Relaxed surfaces of Tc2TiSe (P4/nmm)

Miller indices refer to the conventional cell with roughly a = 3.2 Å, c = 13.0 Å. A slab's termination, or an adsorbate's site, needn't be the most stable one. Unless it was free, the lattice is the bulk crystal's, which may come from another functional.

A (001) slab (2 Se, 4 Tc and 2 Ti atoms), relaxed in r2SCAN:
8
Lattice="3.2524 0 0 0 3.2524 0 0 0 24.3154" pbc="T T F"
Se 2.439 2.439 7.355
Ti 0.813 0.813 8.607
Tc 2.439 2.439 10.009
Tc 0.813 0.813 11.588
Tc 2.439 2.439 12.727
Tc 0.813 0.813 14.306
Ti 2.439 2.439 15.708
Se 0.813 0.813 16.96
